Relaxed surfaces of PbBiO2I (I4mm)

Miller indices refer to the conventional cell with roughly a = 4.0 Å, c = 13.5 Å. A slab's termination, or an adsorbate's site, needn't be the most stable one. Unless it was free, the lattice is the bulk crystal's, which may come from another functional.

A (100) slab (6 Bi, 6 I, 12 O and 6 Pb atoms), relaxed in r2SCAN+rVV10 with the first 10 atoms held:
30
Lattice="4.0484 0 0 0 13.7498 0 0 0 24.581" pbc="T T F"
Bi 0 4.375 11.278
O 2.024 5.456 11.278
I 0 9.098 11.278
O 2.024 12.331 11.278
Pb 0 13.661 11.278
I 2.024 2.224 13.303
O 0 5.456 13.303
Pb 2.024 6.786 13.303
Bi 2.024 11.25 13.303
O 0 12.331 13.303
O 2.024 5.534 7.305
I 0 8.949 7.29
Pb 0 13.374 7.254
Bi 0 4.608 7.423
O 2.024 12.326 7.417
I 2.024 2.236 8.896
Pb 2.024 6.998 9.177
Bi 2.024 11.197 9.217
O 0 5.488 9.29
O 0 12.332 9.264
O 2.024 5.457 15.317
O 2.024 12.363 15.291
Pb 0 0.124 15.404
Bi 0 4.322 15.364
I 0 9.111 15.685
O 0 5.452 17.164
Bi 2.024 11.483 17.158
I 2.024 2.074 17.291
Pb 2.024 6.499 17.327
O 0 12.409 17.276

A (107) slab (6 Bi, 6 I, 12 O and 6 Pb atoms), relaxed in r2SCAN+rVV10 with the first 12 atoms held:
30
Lattice="4.0484 0 0 -2.0242 15.7492 0 0 0 24.5812" pbc="T T F"
Pb 2.024 1.141 10.282
Bi 2.024 10.374 10.764
O 2.024 12.667 10.853
I 0 3.972 11.479
O 0 10.846 11.737
Pb 0 13.248 12.049
Bi 2.024 6.732 12.532
O 2.024 9.025 12.62
I 0 0.329 13.247
O 0 7.204 13.504
Pb 0 9.605 13.817
Bi 2.024 3.09 14.299
Bi 0 1.987 7.356
O 0 4.05 7.662
I 0 11.59 7.92
O 2.024 2.347 8.214
Pb 2.024 4.719 8.642
O 0 0.691 9.085
Bi 2.024 13.9 9.082
I 0 7.678 9.739
O 0 14.547 9.963
O 2.024 5.289 14.341
I 2.024 12.461 14.906
O 0 3.35 15.298
Pb 0 6.07 15.556
Bi 0 15.231 15.826
O 2.024 1.652 16.123
I 2.024 8.44 16.472
O 2.024 15.636 16.793
Pb 0 2.11 17.24

A (107) slab (9 Bi, 9 I, 18 O and 9 Pb atoms), relaxed in r2SCAN+rVV10 with the first 18 atoms held:
45
Lattice="4.0484 0 0 -2.0242 15.7492 0 0 0 29.8828" pbc="T T F"
Pb 0 13.248 12.049
Bi 2.024 6.732 12.532
O 2.024 9.025 12.62
I 0 0.329 13.247
O 0 7.204 13.504
Pb 0 9.605 13.817
Bi 2.024 3.09 14.299
O 2.024 5.383 14.387
I 2.024 12.436 15.014
O 0 3.561 15.271
Pb 0 5.963 15.584
Bi 0 15.197 16.066
O 2.024 1.74 16.155
I 2.024 8.794 16.781
O 2.024 15.668 17.038
Pb 0 2.321 17.351
Bi 0 11.554 17.833
O 0 13.847 17.922
Bi 0 1.87 7.392
O 0 3.947 7.613
I 0 11.526 7.968
O 2.024 2.272 8.24
Pb 2.024 4.625 8.577
O 0 0.608 9.145
Bi 2.024 13.871 9.085
I 0 7.71 9.76
O 0 14.487 9.988
Pb 2.024 1.057 10.367
Bi 2.024 10.312 10.791
O 2.024 12.692 10.873
I 0 3.983 11.397
O 0 10.854 11.758
I 2.024 5.132 18.446
O 2.024 11.957 18.815
Pb 2.024 14.461 19.169
Bi 0 7.991 19.451
O 0 10.155 19.631
I 2.024 1.514 20.216
O 2.024 8.225 20.463
Pb 2.024 10.875 20.865
Bi 0 4.358 21.038
O 0 6.519 21.296
I 0 13.272 21.758
O 2.024 4.765 21.997
Pb 2.024 6.996 22.407
